Relaxed point defects in YI3 (R-3)

Each is one defect in a periodic cell, named by the atoms that it adds and removes. Nearby atoms may have rearranged, and its site needn't be the most stable one. Unless it was free, the lattice is the bulk crystal's, which may come from another functional.

Y in place of one I atom (I35Y13, charge +3, atomic moments summing to 0.7 μB), relaxed in r2SCAN+rVV10:
48
Lattice="3.7467 10.8157 -6.9378 11.24 2.1631 6.9378 11.24 -2.1631 -6.9378" pbc="T T T"
I 12.707 8.766 -12.14
Y 14.832 8.376 -10.1
I 17.462 8.742 -8.725
I 13.701 2.018 -8.643
I 10.001 8.624 -8.586
I 13.694 6.247 -8.518
Y 11.073 2.392 -7.113
I 8.632 2.149 -5.261
I 19.921 4.329 -5.253
I 16.125 6.381 -5.265
I 19.912 8.606 -5.253
I 16.03 2.068 -5.233
I 5.044 4.283 -5.183
I 12.467 4.33 -5.18
I 8.752 6.432 -5.201
I 12.443 8.574 -5.206
I 16.331 10.81 -5.229
I 4.944 8.681 -5.098
I 8.84 10.94 -5.096
Y 22.445 4.302 -3.639
Y 18.582 6.48 -3.611
Y 3.77 6.404 -3.526
Y 7.483 -0.118 -3.369
Y 15.04 4.267 -3.387
Y 7.47 4.403 -3.368
Y 11.142 6.567 -3.354
Y 11.414 10.769 -3.438
Y 18.772 10.76 -3.441
Y 15.393 0.017 -3.154
I 21.245 6.685 -1.924
I 2.531 -0.083 -1.67
I 10.054 -0.031 -1.744
I 6.378 2.126 -1.704
I 13.766 2.093 -1.733
I 21.244 2.158 -1.686
I 9.966 4.339 -1.703
I 17.508 4.343 -1.726
I 13.681 6.356 -1.73
I 17.561 8.593 -1.714
I 13.843 10.829 -1.675
I 6.138 6.413 -1.636
I 10.05 8.716 -1.644
I 17.757 -0.07 -1.517
I 16.353 2.046 1.74
I 12.487 4.262 1.707
I 12.584 8.583 1.661
I 8.844 2.135 1.788
Y 11.371 2.073 3.44

Y in place of one I atom (I35Y13, charge +1, atomic moments summing to 0.7 μB), relaxed in r2SCAN+rVV10:
48
Lattice="3.7467 10.8157 -6.9378 11.24 2.1631 6.9378 11.24 -2.1631 -6.9378" pbc="T T T"
Y 15.104 8.855 -10.585
I 13.845 6.571 -8.776
I 10.005 8.583 -8.702
I 13.712 2.24 -8.599
I 17.376 8.619 -8.568
Y 12.495 1.345 -5.49
I 15.781 2.018 -5.398
I 12.453 4.589 -5.444
I 16.232 6.374 -5.289
I 5.025 8.694 -5.277
I 8.862 10.772 -5.328
I 23.778 10.868 -5.285
I 5.043 4.352 -5.176
I 8.758 6.461 -5.221
I 19.877 8.558 -5.228
I 16.273 10.917 -5.19
I 8.986 2.109 -5.117
I 19.981 4.273 -5.143
I 12.446 8.705 -5.146
Y 14.872 -0.318 -3.555
Y 14.903 4.32 -3.572
Y 7.535 -0.092 -3.455
Y 7.531 4.321 -3.468
Y 18.652 6.433 -3.466
Y 3.823 6.614 -3.498
Y 18.77 10.757 -3.484
Y 22.457 4.344 -3.441
Y 11.161 6.615 -3.408
Y 11.229 10.904 -3.423
I 13.231 2.035 -2.356
I 17.314 4.23 -1.805
I 2.59 -0.107 -1.662
I 9.932 -0.131 -1.653
I 17.324 -0.007 -1.743
I 6.367 2.132 -1.745
I 9.969 4.444 -1.686
I 6.245 6.399 -1.698
I 13.677 6.351 -1.732
I 21.103 6.394 -1.689
I 17.492 8.612 -1.746
I 10.023 8.733 -1.658
I 13.683 10.882 -1.644
I 21.648 2.208 -1.347
I 16.309 2.085 1.722
I 12.459 4.316 1.833
I 12.54 8.57 1.755
I 8.828 2.24 1.879
Y 11.319 2.137 3.603

Y in place of one I atom (I35Y13, charge -1, atomic moments summing to 0.6 μB), relaxed in r2SCAN+rVV10:
48
Lattice="3.7467 10.8157 -6.9378 11.24 2.1631 6.9378 11.24 -2.1631 -6.9378" pbc="T T T"
I 12.897 8.989 -12.382
Y 15.23 8.632 -10.44
I 10.141 8.619 -8.781
I 17.596 8.657 -8.665
I 9.98 4.252 -8.598
I 13.823 6.519 -8.634
I 13.628 2.039 -8.265
Y 11.888 -0.389 -6.965
I 8.865 10.8 -5.313
I 8.738 2.238 -5.193
I 16.177 2.177 -5.247
I 20.063 4.433 -5.184
I 12.494 4.505 -5.225
I 16.287 6.482 -5.169
I 12.478 8.701 -5.169
I 19.916 8.694 -5.178
I 8.764 6.502 -5.145
I 4.898 8.421 -5.135
I 16.276 10.945 -5.074
I 4.972 4.276 -5.026
Y 14.699 -0.11 -3.837
Y 7.611 0.01 -3.454
Y 14.974 4.313 -3.495
Y 11.276 10.949 -3.465
Y 7.508 4.39 -3.39
Y 18.784 6.501 -3.441
Y 11.256 6.592 -3.405
Y 18.714 10.872 -3.406
Y 22.539 4.147 -3.304
Y 3.594 6.354 -3.275
I 13.654 2.079 -1.952
I 17.252 -0.023 -1.881
I 10.101 -0.078 -1.764
I 20.691 2.237 -1.834
I 6.458 2.127 -1.651
I 9.988 4.447 -1.669
I 17.371 4.435 -1.678
I 13.719 6.405 -1.666
I 10.082 8.747 -1.688
I 6.182 6.414 -1.624
I 17.614 8.663 -1.645
I 13.689 10.872 -1.631
I 2.678 -0.054 -1.451
I 8.931 2.142 1.773
I 16.357 2.125 1.765
I 12.548 4.293 1.81
I 12.459 8.531 1.867
Y 11.365 2.293 3.766

Y in place of one I atom (I35Y13, charge -3, atomic moments summing to 0.6 μB), relaxed in r2SCAN+rVV10:
48
Lattice="3.7467 10.8157 -6.9378 11.24 2.1631 6.9378 11.24 -2.1631 -6.9378" pbc="T T T"
I 12.374 8.687 -12.072
Y 15.116 9.067 -10.748
I 17.416 8.769 -8.805
I 13.872 6.638 -8.749
I 9.97 8.724 -8.707
I 13.763 2.139 -8.466
Y 12.072 1.191 -5.67
I 12.382 4.473 -5.412
I 8.914 2.166 -5.338
I 16.258 6.317 -5.254
I 4.884 8.668 -5.295
I 16.585 2.126 -5.184
I 20.081 4.245 -5.157
I 8.703 6.377 -5.182
I 19.861 8.572 -5.229
I 12.348 8.688 -5.207
I 8.747 10.867 -5.224
I 4.96 4.339 -5.146
I 16.257 10.894 -5.138
Y 14.7 0.149 -3.736
Y 14.852 4.01 -3.666
Y 7.491 0.216 -3.464
Y 7.457 4.07 -3.454
Y 18.691 6.359 -3.474
Y 11.153 6.526 -3.457
Y 18.762 10.794 -3.485
Y 22.535 3.985 -3.374
Y 3.765 6.619 -3.424
Y 11.167 10.922 -3.437
I 13.7 6.335 -1.891
I 17.333 -0.033 -1.753
I 9.986 0.075 -1.76
I 21.197 6.331 -1.792
I 6.252 6.394 -1.768
I 13.682 10.88 -1.763
I 2.533 -0.099 -1.653
I 9.981 4.322 -1.734
I 17.344 4.32 -1.736
I 17.563 8.588 -1.75
I 10.023 8.675 -1.688
I 13.754 2.147 -1.613
I 6.24 2.143 -1.518
I 21.53 2.087 -1.208
I 16.236 2.153 1.729
I 12.634 4.276 1.654
I 8.834 2.172 1.775
I 12.531 8.444 1.84
Y 11.292 2.356 3.543
